Relaxed point defects in PAs3B4 (Pmn21)

Each is one defect in a periodic cell, named by the atoms that it adds and removes. Nearby atoms may have rearranged, and its site needn't be the most stable one. Unless it was free, the lattice is the bulk crystal's, which may come from another functional.

One interstitial H atom (As24B32HP8, charge +1), loosely relaxed in r2SCAN:
65
Lattice="6.6412 5.7508 -5.5044 6.6412 -5.7508 -5.5044 -6.6412 5.7508 -5.5044" pbc="T T T"
B 6.633 4.777 -14.534
As 4.978 3.848 -13.754
As 8.296 3.856 -13.755
B 3.307 0.989 -11.779
B 9.945 1.004 -11.782
B 3.301 6.754 -11.781
B 6.621 0.898 -11.674
B 5.023 3.869 -11.675
B 8.225 3.872 -11.676
B 1.583 9.626 -11.675
B 1.586 3.865 -11.452
As 1.639 1.883 -10.978
As 4.965 1.919 -11
As 8.28 1.921 -11.002
P 6.624 4.791 -11.007
As 3.325 4.856 -10.995
As 1.64 7.675 -11
P -0.056 4.82 -10.926
B 6.601 -0.952 -9.091
B -0.031 4.792 -8.972
B 6.627 4.778 -9.029
B 3.313 -0.863 -8.916
B 9.997 -0.834 -8.927
B -1.73 1.898 -8.922
B 1.704 1.888 -8.901
B 4.909 1.892 -8.92
B 8.345 1.901 -8.923
B 3.307 4.891 -8.907
B -1.735 7.648 -8.926
B 1.706 7.652 -8.922
As 8.321 -1.91 -8.549
As 4.973 -1.899 -8.251
P 3.312 0.972 -8.251
P 9.946 0.994 -8.254
As 4.967 3.849 -8.252
P 3.304 6.734 -8.254
As -0.019 0.932 -8.247
As 6.635 0.934 -8.248
As -1.691 3.85 -8.245
As 1.649 3.853 -8.246
As 8.288 3.856 -8.25
As -0.015 6.706 -8.242
H 7.668 -1.729 -7.077
B 3.312 0.983 -6.277
B 6.62 -4.87 -6.163
B 5.028 -1.875 -6.16
B -0.027 0.874 -6.168
B 6.631 0.878 -6.157
B -1.633 3.872 -6.176
B 1.58 3.873 -6.173
B 5.031 3.867 -6.175
As 4.969 -3.831 -5.496
As 3.301 -0.922 -5.495
As -1.673 1.921 -5.497
As 1.637 1.898 -5.526
As 4.968 1.917 -5.501
As -3.341 4.831 -5.493
P -0.038 4.807 -5.55
As 3.317 4.841 -5.521
P 6.626 4.791 -5.504
B 3.303 -0.867 -3.414
B 1.707 1.846 -3.437
B -1.733 1.898 -3.416
As -0.023 0.934 -2.742
P 3.316 0.968 -2.748

One interstitial H atom (As24B32HP8, charge -1), loosely relaxed in r2SCAN:
65
Lattice="6.6412 5.7508 -5.5044 6.6412 -5.7508 -5.5044 -6.6412 5.7508 -5.5044" pbc="T T T"
B 6.619 4.778 -14.524
As 4.955 3.857 -13.741
As 8.286 3.861 -13.748
B 3.321 0.963 -11.774
B 9.937 1.003 -11.779
B 3.358 6.756 -11.76
B 6.633 0.881 -11.673
B 1.611 3.78 -11.651
B 5.031 3.878 -11.661
B 8.231 3.889 -11.667
B 1.58 9.633 -11.666
As 1.661 1.856 -10.985
As 4.968 1.918 -11.001
As 8.287 1.935 -11.013
P 0.019 4.721 -11.004
As 3.313 4.827 -10.99
P 6.631 4.798 -10.996
As 1.698 7.688 -10.992
B 6.627 -0.977 -9.05
B -0.014 4.779 -9.029
B 6.618 4.78 -9.015
B 3.304 -0.859 -8.907
B 9.94 -0.859 -8.901
B -1.739 1.892 -8.916
B 1.701 1.882 -8.907
B 4.881 1.907 -8.914
B 8.343 1.907 -8.942
B 3.307 4.889 -8.908
B -1.774 7.671 -8.917
B 1.696 7.653 -8.915
As 6.61 0.949 -8.311
As -1.68 3.851 -8.251
As -0.034 6.698 -8.259
P 3.299 6.732 -8.25
As 4.965 -1.893 -8.247
As 8.288 -1.913 -8.238
As -0.021 0.935 -8.236
P 3.299 0.979 -8.232
P 9.937 0.981 -8.235
As 1.65 3.851 -8.247
As 4.954 3.855 -8.227
As 8.287 3.859 -8.245
H 8.132 0.086 -6.963
B 7.139 0.595 -6.411
B 3.302 1.011 -6.251
B 6.62 -4.885 -6.151
B 5.028 -1.879 -6.164
B -0.004 0.883 -6.153
B -1.61 3.864 -6.17
B 1.589 3.866 -6.165
B 4.99 3.88 -6.14
As 4.967 -3.836 -5.494
As 3.312 -0.903 -5.493
As -1.633 1.915 -5.49
As 1.643 1.905 -5.489
As 4.964 1.929 -5.477
As -3.323 4.825 -5.489
P -0.01 4.785 -5.514
P 6.605 4.784 -5.495
As 3.293 4.853 -5.486
B 3.305 -0.858 -3.408
B -1.733 1.899 -3.408
B 1.695 1.886 -3.413
As -0.022 0.934 -2.73
P 3.299 0.977 -2.739

One interstitial H atom (As24B32HP8, atomic moments summing to 0.6 μB), loosely relaxed in r2SCAN:
65
Lattice="6.6412 5.7508 -5.5044 6.6412 -5.7508 -5.5044 -6.6412 5.7508 -5.5044" pbc="T T T"
B 6.624 4.78 -14.525
As 4.962 3.862 -13.743
As 8.29 3.859 -13.749
B 3.327 0.961 -11.775
B 9.953 0.991 -11.781
B 3.36 6.762 -11.759
B 6.634 0.881 -11.672
B 5.025 3.878 -11.665
B 8.232 3.875 -11.671
B 1.59 9.64 -11.67
B 1.597 3.788 -11.648
As 1.662 1.862 -10.99
As 4.969 1.92 -11.004
As 8.291 1.92 -11.011
P -0.003 4.716 -10.994
As 3.302 4.832 -10.991
P 6.63 4.788 -10.998
As 1.696 7.706 -10.982
B 6.624 -0.974 -9.045
B -0.016 4.771 -9.023
B 6.623 4.779 -9.02
B 3.309 -0.865 -8.912
B 9.94 -0.863 -8.9
B -1.742 1.893 -8.915
B 1.697 1.882 -8.912
B 4.875 1.912 -8.924
B 8.333 1.905 -8.937
B 3.304 4.893 -8.912
B -1.751 7.66 -8.907
B 1.702 7.657 -8.912
As 6.593 0.954 -8.315
As -0.016 6.687 -8.257
P 3.308 6.73 -8.253
As 4.968 -1.899 -8.246
As 8.285 -1.909 -8.236
As -0.018 0.934 -8.24
P 3.299 0.974 -8.249
P 9.935 0.981 -8.237
As -1.678 3.847 -8.246
As 1.655 3.848 -8.248
As 4.956 3.859 -8.244
As 8.289 3.856 -8.246
H 8.062 0.117 -6.922
B 7.079 0.621 -6.385
B 3.322 0.982 -6.275
B 6.625 -4.876 -6.157
B 5.018 -1.887 -6.166
B 0.017 0.869 -6.16
B -1.603 3.861 -6.17
B 1.596 3.866 -6.169
B 5.024 3.887 -6.166
As 4.969 -3.839 -5.492
As 3.306 -0.92 -5.487
As -1.624 1.915 -5.486
As 1.658 1.914 -5.487
As 4.907 1.973 -5.459
As -3.315 4.823 -5.49
P -0.01 4.787 -5.511
As 3.296 4.84 -5.481
P 6.622 4.799 -5.494
B 3.306 -0.864 -3.407
B -1.726 1.897 -3.41
B 1.701 1.89 -3.412
As -0.015 0.933 -2.733
P 3.303 0.97 -2.74
